Relaxed structures: P3221 SiO2(10-10) on P2/c Lu2WO6(101)

3 cells of SiO2(10-10) on 1 of Lu2WO6(101), with [0001] along [010]; the film is strained by +1.8% and −3.2% in the plane and +0.8% along its normal. The learned potential PET-MAD placed the film on the substrate, for up to three pairs of terminations. DFT then relaxed up to 6 Å on each side of the interface, with the rest of the substrate held and the rest of the film rigid, and the same atoms of each slab alone.

The interface (28 Lu, 174 O, 45 Si and 14 W atoms), relaxed in r2SCAN+rVV10:
261
Lattice="5.2086 0 0 0 14.8851 0 0 0 56" pbc="T T F"
O 0.003 14.455 7.593
O 2.582 0.904 7.734
O 5.133 2.241 7.901
O 2.532 4.405 7.933
O 4.691 11.52 8.02
O 2.77 9.547 8.06
W 4.18 0.821 8.461
Lu 1.743 2.764 8.885
Lu 3.927 5.226 9.085
Lu 0.681 13.131 9.105
Lu 1.467 8.245 9.224
W 3.742 10.599 9.179
O 4.979 9.341 9.796
O 2.433 11.785 9.808
O 3.515 1.955 9.933
O 2.643 6.695 9.949
O 4.326 14.359 9.877
O 0.354 4.229 10.011
O 0.107 6.708 10.417
O 4.926 11.771 10.616
O 2.514 9.281 10.655
O 0.8 1.724 10.84
O 2.875 4.411 10.802
O 1.746 14.239 10.787
W 1.37 5.447 11.188
Lu 3.564 13.221 11.51
Lu 4.298 2.932 11.69
Lu 3.667 7.785 11.745
Lu 1.172 10.566 11.711
W 1.281 0.55 12.132
O 0.731 4.371 12.499
O 1.847 6.698 12.471
O 5.048 14.352 12.642
O 2.697 1.733 12.739
O 5.031 9.175 12.674
O 2.789 11.588 12.777
O 2.411 14.234 13.277
O 0.185 1.783 13.384
O 2.504 9.187 13.359
O 3.386 4.293 13.466
O 0.165 11.478 13.467
O 4.481 6.648 13.567
W 3.932 10.377 13.933
Lu 1.641 3.17 14.217
Lu 3.966 0.46 14.384
Lu 0.957 7.903 14.384
Lu 1.641 12.636 14.551
W 3.932 5.429 14.835
O 4.481 9.158 15.201
O 0.165 4.328 15.301
O 3.386 11.513 15.302
O 2.504 6.619 15.409
O 0.185 14.023 15.384
O 2.411 1.572 15.491
O 2.797 4.208 15.964
O 2.705 14.046 16.046
O 5.023 6.642 16.07
O 5.043 1.452 16.154
O 1.823 9.152 16.153
O 0.727 11.507 16.254
W 1.277 0.351 16.62
Lu 3.568 8.029 16.904
Lu 1.242 5.32 17.071
Lu 4.252 12.762 17.071
Lu 3.568 2.61 17.238
W 1.277 10.288 17.521
O 0.727 14.017 17.888
O 1.823 1.487 17.989
O 5.043 9.187 17.988
O 5.023 3.997 18.071
O 2.705 11.478 18.096
O 2.797 6.431 18.177
O 2.504 4.02 18.733
O 2.411 9.067 18.651
O 0.165 6.311 18.841
O 0.185 11.502 18.757
O 3.386 14.012 18.84
O 4.481 1.481 18.941
W 3.932 5.21 19.307
Lu 1.641 12.889 19.591
Lu 0.957 2.737 19.758
Lu 3.966 10.179 19.758
Lu 1.641 7.469 19.924
W 3.932 0.263 20.208
O 4.481 3.992 20.575
O 3.386 6.346 20.676
O 0.165 14.047 20.675
O 2.529 1.477 20.82
O 0.185 8.856 20.758
O 2.443 11.308 20.852
O 2.773 13.959 21.339
O 5.05 1.5 21.409
O 2.746 8.898 21.391
O 5.087 11.185 21.478
O 1.886 3.974 21.641
O 0.724 6.348 21.706
W 1.292 10.064 21.985
Lu 1.261 0.239 22.402
Lu 3.634 2.816 22.39
Lu 4.248 7.674 22.5
Lu 3.581 12.313 22.557
W 1.328 5.156 22.941
O 0.827 8.767 23.172
O 1.847 11.194 23.342
O 4.97 13.853 23.324
O 5.068 4.075 23.384
O 2.799 6.281 23.479
O 2.678 1.29 23.653
O 5.132 1.439 24.11
O 2.407 3.902 24.215
O 4.501 11.3 24.151
O 2.606 13.678 24.213
O 0.32 6.317 24.311
O 3.457 8.822 24.383
W 4.012 0.025 24.623
Lu 1.771 7.746 25.025
Lu 4.019 5.013 25.115
Lu 1.023 12.357 25.111
Lu 1.506 2.351 25.358
O 0.631 9.412 25.5
W 4.234 10.142 25.628
O 5.202 14.287 25.799
O 2.944 0.768 26.19
O 2.818 6.233 26.316
O 2.438 10.926 26.282
O 4.976 3.599 26.364
O 4.848 11.575 26.532
O 1.995 3.069 27.27
O 4.103 9.05 27.31
O 1.335 7.862 27.383
O 1.456 12.804 27.489
Si 2.097 6.444 27.746
Si 2.92 0.441 27.831
Si 0.657 3.801 27.754
Si 2.091 11.313 27.834
O 4.008 14.115 27.944
O 0.9 5.402 27.992
Si 0.27 8.879 28.149
O 1.346 0.233 28.254
Si 0.38 13.808 28.259
O 1.055 10.252 28.472
O 3.46 1.519 28.848
O 3.3 11.459 28.895
O 3.153 6.452 28.952
O 5.188 3.343 29.163
O 5.165 8.135 29.54
O 0.165 13.046 29.678
Si 4.05 2.502 29.949
Si 3.891 7.32 30.101
Si 3.985 12.294 30.098
O 2.899 3.451 30.583
O 2.806 8.384 30.62
O 2.891 13.364 30.619
O 4.61 1.577 31.158
O 4.473 6.396 31.282
O 4.462 11.331 31.299
O 1.66 0.463 31.784
O 1.65 5.423 31.761
O 1.664 10.406 31.775
Si 2.258 3.939 31.989
Si 2.236 8.922 32.019
Si 2.248 13.868 32.007
Si 0.513 1.464 32.325
Si 0.513 6.425 32.325
Si 0.513 11.387 32.325
O 1.093 2.949 32.551
O 1.093 7.911 32.551
O 1.093 12.873 32.551
O 3.419 3.982 33.111
O 3.419 8.944 33.111
O 3.419 13.906 33.111
O 5.156 0.912 33.728
O 5.156 5.874 33.728
O 5.156 10.835 33.728
Si 3.982 4.92 34.292
Si 3.982 9.882 34.292
Si 3.982 14.843 34.292
O 2.808 0.911 34.857
O 2.808 5.873 34.857
O 2.808 10.834 34.857
O 4.543 3.982 35.475
O 4.543 8.943 35.475
O 4.543 13.905 35.475
O 1.664 2.951 36.035
O 1.664 7.912 36.035
O 1.664 12.874 36.035
Si 2.242 1.464 36.26
Si 2.242 6.426 36.26
Si 2.242 11.387 36.26
Si 0.513 3.945 36.578
Si 0.513 8.906 36.578
Si 0.513 13.868 36.578
O 1.093 0.468 36.804
O 1.093 5.43 36.804
O 1.093 10.392 36.804
O 3.419 1.502 37.365
O 3.419 6.463 37.365
O 3.419 11.425 37.365
O 5.156 3.393 37.982
O 5.156 8.355 37.982
O 5.156 13.316 37.982
Si 3.982 2.439 38.546
Si 3.982 7.401 38.546
Si 3.982 12.362 38.546
O 2.808 3.392 39.111
O 2.808 8.354 39.111
O 2.808 13.315 39.111
O 4.543 1.501 39.728
O 4.543 6.462 39.728
O 4.543 11.424 39.728
O 1.664 0.47 40.289
O 1.664 5.431 40.289
O 1.664 10.393 40.289
Si 2.242 3.945 40.513
Si 2.242 8.906 40.513
Si 2.242 13.868 40.513
Si 0.513 1.464 40.832
Si 0.513 6.425 40.832
Si 0.513 11.387 40.832
O 1.093 2.949 41.058
O 1.093 7.911 41.058
O 1.093 12.873 41.058
O 3.419 3.982 41.618
O 3.419 8.944 41.618
O 3.419 13.906 41.618
O 5.151 0.919 42.238
O 5.151 5.881 42.238
O 5.151 10.843 42.238
Si 3.984 4.919 42.795
Si 3.984 9.881 42.795
Si 3.984 14.842 42.795
O 2.796 0.89 43.375
O 2.796 5.852 43.375
O 2.796 10.814 43.375
O 4.555 3.98 43.974
O 4.555 8.941 43.974
O 4.555 13.903 43.974
O 1.643 2.9 44.633
O 1.643 7.861 44.633
O 1.643 12.823 44.633
Si 2.251 1.416 44.794
Si 2.251 6.378 44.794
Si 2.251 11.339 44.794
Si 0.487 3.92 45.111
Si 0.487 8.882 45.111
Si 0.487 13.843 45.111
O 1.124 0.414 45.363
O 1.124 5.376 45.363
O 1.124 10.338 45.363
O 3.484 1.484 45.852
O 3.484 6.446 45.852
O 3.484 11.407 45.852
O 5.052 3.434 46.512
O 5.052 8.396 46.512
O 5.052 13.357 46.512
Si 3.849 2.516 47.045
Si 3.849 7.478 47.045
Si 3.849 12.439 47.045
O 3.124 2.656 48.356
O 3.124 7.618 48.356
O 3.124 12.58 48.356

The strained slab of P3221 SiO2(10-10) alone (90 O and 45 Si atoms), relaxed in r2SCAN+rVV10:
135
Lattice="5.2086 0 0 0 14.8851 0 0 0 34.56" pbc="T T F"
O 1.184 7.385 6.657
O 4.34 2.369 6.768
O 4.03 9.068 6.768
O 4.29 14.725 6.826
O 0.957 12.395 6.852
O 1.862 2.384 6.954
Si 3.083 1.157 7.225
Si 0.185 8.574 7.237
O 1.796 14.811 7.219
Si 0.463 3.014 7.443
O 0.672 4.754 7.402
Si 0.423 14.014 7.382
Si 1.779 11.285 7.62
Si 1.181 6.215 7.792
O 1.215 9.816 7.762
O 3.127 11.605 8.388
O 5.106 7.297 8.597
O 2.568 6.264 8.676
O 3.231 1.213 8.841
O 5.178 13.366 8.88
O 0.134 2.899 9.062
Si 3.986 12.485 9.523
Si 3.71 7.042 9.556
Si 3.971 2.314 9.704
O 2.944 3.498 10.15
O 2.959 8.362 10.143
O 2.829 13.369 10.174
O 4.612 11.477 10.653
O 4.455 6.339 10.813
O 4.39 1.485 11.01
O 1.632 0.466 11.304
O 1.657 5.432 11.317
O 1.646 10.358 11.3
Si 2.259 3.932 11.538
Si 2.274 8.887 11.53
Si 2.237 13.89 11.564
Si 0.513 1.46 11.871
Si 0.513 6.422 11.871
Si 0.513 11.384 11.871
O 1.094 2.946 12.097
O 1.094 7.908 12.097
O 1.094 12.869 12.097
O 3.419 3.979 12.657
O 3.419 8.941 12.657
O 3.419 13.903 12.657
O 5.156 0.909 13.274
O 5.156 5.871 13.274
O 5.156 10.832 13.274
Si 3.982 4.917 13.838
Si 3.982 9.878 13.838
Si 3.982 14.84 13.838
O 2.809 0.908 14.403
O 2.809 5.869 14.403
O 2.809 10.831 14.403
O 4.543 3.978 15.021
O 4.543 8.94 15.021
O 4.543 13.902 15.021
O 1.665 2.947 15.581
O 1.665 7.909 15.581
O 1.665 12.871 15.581
Si 2.243 1.461 15.806
Si 2.243 6.422 15.806
Si 2.243 11.384 15.806
Si 0.513 3.941 16.125
Si 0.513 8.903 16.125
Si 0.513 13.865 16.125
O 1.094 0.465 16.35
O 1.094 5.427 16.35
O 1.094 10.388 16.35
O 3.419 1.498 16.911
O 3.419 6.46 16.911
O 3.419 11.422 16.911
O 5.156 3.39 17.528
O 5.156 8.351 17.528
O 5.156 13.313 17.528
Si 3.982 2.436 18.092
Si 3.982 7.397 18.092
Si 3.982 12.359 18.092
O 2.809 3.389 18.657
O 2.809 8.35 18.657
O 2.809 13.312 18.657
O 4.543 1.498 19.274
O 4.543 6.459 19.274
O 4.543 11.421 19.274
O 1.665 0.467 19.835
O 1.665 5.428 19.835
O 1.665 10.39 19.835
Si 2.243 3.942 20.059
Si 2.243 8.903 20.059
Si 2.243 13.865 20.059
Si 0.513 1.46 20.378
Si 0.513 6.422 20.378
Si 0.513 11.384 20.378
O 1.094 2.946 20.604
O 1.094 7.908 20.604
O 1.094 12.869 20.604
O 3.419 3.979 21.164
O 3.419 8.941 21.164
O 3.419 13.903 21.164
O 5.152 0.916 21.784
O 5.152 5.878 21.784
O 5.152 10.84 21.784
Si 3.984 4.916 22.341
Si 3.984 9.878 22.341
Si 3.984 14.839 22.341
O 2.796 0.887 22.921
O 2.796 5.849 22.921
O 2.796 10.811 22.921
O 4.555 3.976 23.52
O 4.555 8.938 23.52
O 4.555 13.9 23.52
O 1.643 2.897 24.179
O 1.643 7.858 24.179
O 1.643 12.82 24.179
Si 2.252 1.413 24.34
Si 2.252 6.374 24.34
Si 2.252 11.336 24.34
Si 0.487 3.917 24.657
Si 0.487 8.879 24.657
Si 0.487 13.84 24.657
O 1.125 0.411 24.909
O 1.125 5.373 24.909
O 1.125 10.335 24.909
O 3.485 1.481 25.398
O 3.485 6.442 25.398
O 3.485 11.404 25.398
O 5.052 3.431 26.058
O 5.052 8.392 26.058
O 5.052 13.354 26.058
Si 3.85 2.513 26.591
Si 3.85 7.474 26.591
Si 3.85 12.436 26.591
O 3.124 2.653 27.902
O 3.124 7.615 27.902
O 3.124 12.577 27.902

The interface (28 Lu, 174 O, 45 Si and 14 W atoms), relaxed in r2SCAN+rVV10:
261
Lattice="5.2086 0 0 0 14.8851 0 0 0 56" pbc="T T F"
O 2.991 2.24 7.61
O 0.14 6.966 7.816
O 0.239 1.156 7.918
O 2.94 9.695 7.889
O 2.598 14.404 7.868
O 4.887 11.633 7.979
W 3.765 0.77 8.467
Lu 1.447 8.275 8.734
Lu 4.197 5.746 8.905
Lu 1.475 2.615 9.038
Lu 1.006 13.185 8.974
W 3.898 10.627 9.076
O 0.337 4.303 9.629
O 4.512 14.278 9.632
O 5.159 9.408 9.72
O 2.625 11.857 9.74
O 2.472 6.706 9.786
O 3.242 1.659 10.019
O 2.792 4.307 10.437
O 2.664 9.352 10.463
O 5.133 6.579 10.641
O 5.147 11.844 10.558
O 1.838 14.3 10.718
O 0.645 1.72 10.806
W 1.397 5.453 11.045
Lu 3.677 13.162 11.349
Lu 4.192 2.97 11.621
Lu 3.613 7.866 11.648
Lu 1.234 10.488 11.568
W 1.286 0.524 12.076
O 0.748 4.263 12.263
O 1.938 6.59 12.367
O 5.044 9.162 12.603
O 5.064 14.34 12.556
O 2.678 1.754 12.674
O 2.817 11.589 12.674
O 2.411 14.234 13.185
O 0.185 1.783 13.291
O 2.504 9.187 13.267
O 3.386 4.293 13.373
O 0.165 11.478 13.374
O 4.481 6.648 13.475
W 3.932 10.377 13.841
Lu 1.641 3.17 14.125
Lu 3.966 0.46 14.291
Lu 0.957 7.903 14.291
Lu 1.641 12.636 14.458
W 3.932 5.429 14.742
O 4.481 9.158 15.108
O 0.165 4.328 15.209
O 3.386 11.513 15.21
O 2.504 6.619 15.316
O 0.185 14.023 15.292
O 2.411 1.572 15.398
O 2.797 4.208 15.872
O 5.023 6.642 15.978
O 2.705 14.046 15.954
O 5.043 1.452 16.061
O 1.823 9.152 16.06
O 0.727 11.507 16.162
W 1.277 0.351 16.528
Lu 3.568 8.029 16.812
Lu 1.242 5.32 16.978
Lu 4.252 12.762 16.978
Lu 3.568 2.61 17.145
W 1.277 10.288 17.429
O 0.727 14.017 17.795
O 1.823 1.487 17.896
O 5.043 9.187 17.895
O 5.023 3.997 17.979
O 2.705 11.478 18.003
O 2.797 6.431 18.085
O 2.504 4.02 18.64
O 2.411 9.067 18.559
O 0.165 6.311 18.748
O 0.185 11.502 18.665
O 3.386 14.012 18.747
O 4.481 1.481 18.848
W 3.932 5.21 19.215
Lu 1.641 12.889 19.499
Lu 0.957 2.737 19.665
Lu 3.966 10.179 19.665
Lu 1.641 7.469 19.832
W 3.932 0.263 20.116
O 4.481 3.992 20.482
O 2.558 1.516 20.636
O 3.386 6.346 20.583
O 0.165 14.047 20.582
O 0.185 8.856 20.666
O 2.466 11.318 20.743
O 2.764 13.961 21.219
O 5.085 1.51 21.326
O 2.698 8.883 21.264
O 5.116 11.21 21.38
O 0.797 6.304 21.608
O 1.839 3.95 21.724
W 1.323 10.107 21.866
Lu 3.672 2.836 22.244
Lu 4.285 7.607 22.283
Lu 1.208 0.154 22.398
Lu 3.657 12.438 22.478
W 1.271 5.157 22.996
O 2.915 1.141 23.185
O 0.684 8.934 23.151
O 1.977 11.195 23.21
O 5.035 13.763 23.469
O 4.986 4.092 23.551
O 2.656 6.371 23.577
O 3.3 8.831 23.874
O 0.102 6.503 24.013
O 4.684 11.286 24.033
O 2.494 13.732 24.028
O 0.099 1.234 24.18
O 2.272 4.074 24.37
W 3.797 0.164 24.623
Lu 1.498 7.92 24.97
Lu 1.093 12.352 24.985
Lu 3.94 5.316 25.121
W 4.01 9.962 25.093
Lu 1.049 2.549 25.523
O 2.928 1.298 25.643
O 0.384 9.535 25.822
O 2.818 11.054 25.792
O 4.163 13.873 26.12
O 4.611 3.694 26.4
O 3.284 8.389 26.351
O 0.845 6.579 26.541
O 0.483 1.216 26.992
O 0.724 12.082 26.995
O 2.904 5.231 27.234
O 2.316 2.754 27.676
Si 3.576 3.764 27.653
Si 3.749 13.783 27.746
Si 1.697 6.23 27.854
O 2.705 0.095 27.963
Si 3.181 8.751 27.972
O 2.159 9.955 28.04
Si 1.637 1.266 28.079
Si 1.678 11.501 28.145
O 3.022 12.425 28.213
O 2.487 7.428 28.588
O 4.558 9.139 28.746
O 4.939 14.087 28.787
O 0.916 5.469 29.029
O 4.194 3.78 29.117
O 0.853 11.323 29.549
O 1.097 1.265 29.611
Si 5.01 4.849 30.014
Si 5.099 10.089 29.982
Si 5.191 0.161 30.058
O 3.913 0.995 30.581
O 4.016 5.975 30.597
O 3.824 10.838 30.613
O 0.542 9.113 31.116
O 0.469 4.048 31.221
O 0.464 14.066 31.237
O 2.813 3.065 31.78
O 2.793 8 31.77
O 2.799 12.982 31.766
Si 3.374 1.564 31.992
Si 3.39 6.525 31.988
Si 3.366 11.49 31.999
Si 1.648 4.05 32.312
Si 1.648 9.012 32.312
Si 1.648 13.974 32.312
O 2.229 0.574 32.538
O 2.229 5.536 32.538
O 2.229 10.497 32.538
O 4.554 1.607 33.098
O 4.554 6.569 33.098
O 4.554 11.531 33.098
O 1.083 3.499 33.715
O 1.083 8.46 33.715
O 1.083 13.422 33.715
Si 5.117 2.545 34.279
Si 5.117 7.506 34.279
Si 5.117 12.468 34.279
O 3.944 3.498 34.844
O 3.944 8.459 34.844
O 3.944 13.421 34.844
O 0.47 1.607 35.462
O 0.47 6.568 35.462
O 0.47 11.53 35.462
O 2.8 0.576 36.022
O 2.8 5.537 36.022
O 2.8 10.499 36.022
Si 3.378 4.051 36.246
Si 3.378 9.012 36.246
Si 3.378 13.974 36.246
Si 1.648 1.57 36.565
Si 1.648 6.531 36.565
Si 1.648 11.493 36.565
O 2.229 3.055 36.791
O 2.229 8.017 36.791
O 2.229 12.978 36.791
O 4.554 4.088 37.351
O 4.554 9.05 37.351
O 4.554 14.012 37.351
O 1.083 1.018 37.968
O 1.083 5.98 37.968
O 1.083 10.941 37.968
Si 5.117 0.064 38.532
Si 5.117 5.026 38.532
Si 5.117 9.987 38.532
O 3.944 1.017 39.097
O 3.944 5.979 39.097
O 3.944 10.94 39.097
O 0.47 4.088 39.715
O 0.47 9.049 39.715
O 0.47 14.011 39.715
O 2.8 3.056 40.275
O 2.8 8.018 40.275
O 2.8 12.98 40.275
Si 3.378 1.57 40.5
Si 3.378 6.532 40.5
Si 3.378 11.493 40.5
Si 1.648 4.05 40.818
Si 1.648 9.012 40.818
Si 1.648 13.974 40.818
O 2.229 0.574 41.044
O 2.229 5.536 41.044
O 2.229 10.497 41.044
O 4.554 1.607 41.605
O 4.554 6.569 41.605
O 4.554 11.531 41.605
O 1.078 3.506 42.225
O 1.078 8.468 42.225
O 1.078 13.429 42.225
Si 5.119 2.544 42.782
Si 5.119 7.506 42.782
Si 5.119 12.467 42.782
O 3.931 3.477 43.362
O 3.931 8.439 43.362
O 3.931 13.4 43.362
O 0.482 1.605 43.961
O 0.482 6.566 43.961
O 0.482 11.528 43.961
O 2.778 0.525 44.619
O 2.778 5.486 44.619
O 2.778 10.448 44.619
Si 3.387 4.002 44.781
Si 3.387 8.964 44.781
Si 3.387 13.926 44.781
Si 1.622 1.545 45.097
Si 1.622 6.507 45.097
Si 1.622 11.468 45.097
O 2.26 3.001 45.349
O 2.26 7.963 45.349
O 2.26 12.924 45.349
O 4.62 4.071 45.838
O 4.62 9.032 45.838
O 4.62 13.994 45.838
O 0.979 1.059 46.499
O 0.979 6.021 46.499
O 0.979 10.982 46.499
Si 4.985 0.141 47.032
Si 4.985 5.103 47.032
Si 4.985 10.064 47.032
O 4.259 0.281 48.343
O 4.259 5.243 48.343
O 4.259 10.205 48.343

The interface (28 Lu, 174 O, 45 Si and 14 W atoms), relaxed in r2SCAN+rVV10:
261
Lattice="5.2086 0 0 0 14.8851 0 0 0 53.76" pbc="T T F"
O 2.991 2.24 6.936
O 0.14 6.966 7.142
O 0.239 1.156 7.243
O 2.94 9.695 7.215
O 2.598 14.404 7.194
O 4.887 11.633 7.305
W 3.765 0.77 7.793
Lu 1.447 8.275 8.059
Lu 4.197 5.746 8.23
Lu 1.006 13.185 8.3
Lu 1.475 2.615 8.364
W 3.898 10.627 8.402
O 0.337 4.303 8.955
O 5.159 9.408 9.046
O 4.512 14.278 8.958
O 2.472 6.706 9.112
O 2.625 11.857 9.066
O 3.242 1.659 9.345
O 2.792 4.307 9.763
O 2.664 9.352 9.789
O 5.147 11.844 9.884
O 5.133 6.579 9.967
O 1.838 14.3 10.044
O 0.645 1.72 10.132
W 1.397 5.453 10.371
Lu 3.677 13.162 10.675
Lu 4.192 2.97 10.947
Lu 1.234 10.488 10.894
Lu 3.613 7.866 10.974
W 1.286 0.524 11.402
O 0.748 4.263 11.589
O 1.938 6.59 11.693
O 5.044 9.162 11.929
O 5.064 14.34 11.882
O 2.678 1.754 12
O 2.817 11.589 12.001
O 2.411 14.234 12.511
O 0.185 1.783 12.617
O 2.504 9.187 12.593
O 3.386 4.293 12.699
O 0.165 11.478 12.7
O 4.481 6.648 12.801
W 3.932 10.377 13.167
Lu 1.641 3.17 13.451
Lu 3.966 0.46 13.617
Lu 0.957 7.903 13.617
Lu 1.641 12.636 13.784
W 3.932 5.429 14.068
O 4.481 9.158 14.434
O 0.165 4.328 14.535
O 3.386 11.513 14.535
O 2.504 6.619 14.642
O 0.185 14.023 14.618
O 2.411 1.572 14.724
O 2.797 4.208 15.198
O 5.023 6.642 15.304
O 2.705 14.046 15.28
O 5.043 1.452 15.387
O 1.823 9.152 15.386
O 0.727 11.507 15.487
W 1.277 0.351 15.854
Lu 3.568 8.029 16.138
Lu 1.242 5.32 16.304
Lu 4.252 12.762 16.304
Lu 3.568 2.61 16.471
W 1.277 10.288 16.755
O 0.727 14.017 17.121
O 1.823 1.487 17.222
O 5.043 9.187 17.221
O 5.023 3.997 17.305
O 2.705 11.478 17.329
O 2.797 6.431 17.411
O 2.411 9.067 17.885
O 2.504 4.02 17.966
O 0.185 11.502 17.991
O 0.165 6.311 18.074
O 3.386 14.012 18.073
O 4.481 1.481 18.174
W 3.932 5.21 18.541
Lu 1.641 12.889 18.825
Lu 0.957 2.737 18.991
Lu 3.966 10.179 18.991
Lu 1.641 7.469 19.158
W 3.932 0.263 19.442
O 4.481 3.992 19.808
O 3.386 6.346 19.909
O 0.165 14.047 19.908
O 2.559 1.517 20.002
O 0.185 8.856 19.992
O 2.465 11.332 20.07
O 2.692 8.894 20.579
O 2.76 13.99 20.563
O 5.077 1.499 20.675
O 5.101 11.204 20.714
O 0.809 6.321 20.897
O 1.853 3.94 21.093
W 1.315 10.105 21.196
Lu 3.678 2.84 21.551
Lu 4.272 7.607 21.604
Lu 1.23 0.186 21.751
Lu 3.639 12.431 21.79
W 1.265 5.192 22.314
O 0.676 8.957 22.491
O 1.933 11.226 22.529
O 4.893 4.191 22.733
O 4.974 13.838 22.707
O 2.787 1.333 22.755
O 2.675 6.399 22.875
O 3.275 8.901 23.161
O 0.124 6.527 23.271
O 2.466 13.744 23.329
O 4.613 11.357 23.431
O 0.053 1.243 23.653
O 2.086 4.239 23.883
W 3.781 0.125 23.98
Lu 1.421 7.928 24.315
Lu 4.003 5.331 24.434
W 3.911 9.995 24.439
Lu 1.073 12.341 24.357
Lu 1.325 2.403 24.892
O 2.646 10.99 25.149
O 0.284 9.527 25.169
O 2.83 0.904 25.253
O 4.392 13.788 25.316
O 4.542 3.658 25.52
O 3.184 8.392 25.627
O 0.115 6.855 25.744
O 0.53 12.042 26.344
O 0.55 1.857 26.718
Si 4.283 7.702 26.654
Si 4.576 13.011 26.811
Si 4.601 2.917 26.983
O 3.319 6.568 27.308
O 3.154 2.325 27.418
O 3.263 12.253 27.364
O 4.893 8.696 27.784
O 4.969 14.11 27.922
O 4.954 4.006 28.133
O 1.934 10.1 28.314
O 2.141 0.088 28.545
Si 2.571 11.557 28.652
Si 2.632 1.602 28.774
O 2.041 4.967 28.764
Si 2.682 6.425 28.787
Si 0.869 9.011 28.875
Si 0.922 14.044 29.047
O 1.632 7.602 29.12
O 1.413 12.521 29.231
Si 0.891 3.967 29.264
O 1.472 2.486 29.465
O 3.856 1.549 29.832
O 3.695 11.423 29.818
O 3.879 6.474 29.863
O 0.26 9.568 30.273
O 0.349 14.534 30.47
O 0.308 4.495 30.658
Si 4.364 0.586 31.018
Si 4.342 10.513 30.98
Si 4.347 5.517 31.068
O 3.12 4.616 31.582
O 3.202 9.539 31.59
O 3.184 14.519 31.585
O 4.908 1.522 32.204
O 4.908 6.483 32.204
O 4.908 11.445 32.204
O 2.03 2.553 32.765
O 2.03 7.514 32.765
O 2.03 12.476 32.765
Si 2.607 4.039 32.989
Si 2.607 9.001 32.989
Si 2.607 13.963 32.989
Si 0.878 1.559 33.308
Si 0.878 6.52 33.308
Si 0.878 11.482 33.308
O 1.458 0.073 33.534
O 1.458 5.035 33.534
O 1.458 9.997 33.534
O 3.784 4.002 34.094
O 3.784 8.963 34.094
O 3.784 13.925 34.094
O 0.312 2.11 34.711
O 0.312 7.072 34.711
O 0.312 12.034 34.711
Si 4.347 3.064 35.275
Si 4.347 8.026 35.275
Si 4.347 12.988 35.275
O 3.173 2.111 35.84
O 3.173 7.073 35.84
O 3.173 12.035 35.84
O 4.908 4.002 36.457
O 4.908 8.964 36.457
O 4.908 13.926 36.457
O 2.03 0.072 37.018
O 2.03 5.034 37.018
O 2.03 9.995 37.018
Si 2.607 1.558 37.242
Si 2.607 6.52 37.242
Si 2.607 11.482 37.242
Si 0.878 4.04 37.561
Si 0.878 9.001 37.561
Si 0.878 13.963 37.561
O 1.458 2.554 37.787
O 1.458 7.516 37.787
O 1.458 12.477 37.787
O 3.784 1.521 38.347
O 3.784 6.482 38.347
O 3.784 11.444 38.347
O 0.312 4.591 38.964
O 0.312 9.553 38.964
O 0.312 14.514 38.964
Si 4.347 0.583 39.528
Si 4.347 5.545 39.528
Si 4.347 10.507 39.528
O 3.173 4.592 40.093
O 3.173 9.554 40.093
O 3.173 14.516 40.093
O 4.908 1.522 40.711
O 4.908 6.483 40.711
O 4.908 11.445 40.711
O 2.03 2.553 41.271
O 2.03 7.514 41.271
O 2.03 12.476 41.271
Si 2.607 4.039 41.495
Si 2.607 9.001 41.495
Si 2.607 13.963 41.495
Si 0.869 1.554 41.816
Si 0.869 6.516 41.816
Si 0.869 11.477 41.816
O 1.468 0.075 42.061
O 1.468 5.037 42.061
O 1.468 9.998 42.061
O 3.831 4.04 42.56
O 3.831 9.002 42.56
O 3.831 13.964 42.56
O 0.229 2.052 43.208
O 0.229 7.014 43.208
O 0.229 11.976 43.208
Si 4.367 3.114 43.769
Si 4.367 8.076 43.769
Si 4.367 13.038 43.769
O 3.078 2.485 44.481
O 3.078 7.446 44.481
O 3.078 12.408 44.481
O 5.158 4.052 44.847
O 5.158 9.013 44.847
O 5.158 13.975 44.847
O 1.702 0.79 45.791
O 1.702 5.752 45.791
O 1.702 10.714 45.791
Si 1.121 4.321 45.852
Si 1.121 9.283 45.852
Si 1.121 14.245 45.852
Si 2.873 1.94 46.05
Si 2.873 6.902 46.05
Si 2.873 11.863 46.05
O 1.887 3.202 46.639
O 1.887 8.163 46.639
O 1.887 13.125 46.639
O 4.15 1.508 46.78
O 4.15 6.469 46.78
O 4.15 11.431 46.78
